Monoclinic Cu2CdIn2Se3S2 from first principles

Cu2CdIn2Se3S2 was built from Cu2HgIn2S5 (Cm; itself a constructed crystal) by replacing 60% of the S by Se in an ordered pattern, then replacing Hg by Cd.

How was it computed?
r2SCAN: meta-GGA DFT (our DFT code), gave the structure
G0W0@HSE06: many-body GW (VASP), at the r2SCAN geometry
PBEsol: plane-wave DFT (our DFT code), relaxed for itself

Computing times, on virtual CPUs of a shared AMD EPYC server
Method | k-points | One run
r2SCAN (our DFT code) | 6×5×6 | 3 min on 1 CPU
PBEsol (our DFT code) | 6×5×6 | 1.7 min on 1 CPU
r2SCAN+rVV10 (VASP) | 6×5×6 | not given
HSE06 (our DFT code) | 4×3×4 | 1.7 min on 2 CPUs
HISS (our DFT code) | 4×3×4 | 3 min on 2 CPUs
G0W0@HSE06 (VASP) | 3×2×3 | not given
evGW0@r2SCAN (VASP) | 3×2×3 | not given
One run is the wall time to compute the 10-atom cell from scratch, at fixed geometry with those k-points, plus any analysis of its bands, orbitals and charges, which differs between methods. Semilocal runs correct the energies, forces and stresses of HSE06 (our DFT code) and HISS (our DFT code) for a coarse k-mesh, and a single run's time leaves them out.

The G0W0@HSE06 gap is rough, as its basis and k-mesh aren't fully converged. The formation energy's elemental references include the S8 molecule.

What does the calculation predict?
Method | Band gap (eV) | Formation energy (eV/atom) | Volume per atom (Å³) | Bulk modulus (GPa)
r2SCAN | 0.21 | −0.622 | 23.94 | n/a
G0W0@HSE06 | 0.76 | n/a | n/a | n/a
PBEsol | 0.07 | −0.468 | 23.39 | 65

The r2SCAN gap is so narrow that the bands may be crossed or inverted. The self-consistent evGW0@r2SCAN in the program VASP gives a band gap of 0.43 eV. The hybrid HISS in our DFT code disagrees on the band gap, giving 1.49 eV. VdW-DF2 in the program VASP disagrees on the volume per atom, giving 27.05 Å³.

What is known of its stability?
At 0 K, r2SCAN finds no imaginary vibration at the zone centre.

Where are the atoms?
The crystal is monoclinic (Cm). Its primitive cell in POSCAR format:
Cu2CdIn2Se3S2
1.0
0 4.0772 0
-1.537 0 5.5228
10.6257 -2.0386 0.0223
Se S Cu In Cd
3 2 2 2 1
Direct
0.9053 0.6668 0.8106
0.7135 0.4685 0.4269
0.0966 0.8615 0.1933
0.4989 0.2055 0.9978
0.3068 0.0135 0.6136
0.0002 0.0271 0.0004
0.8097 0.8274 0.6194
0.4046 0.3822 0.8092
0.209 0.1756 0.4181
0.5962 0.5672 0.1925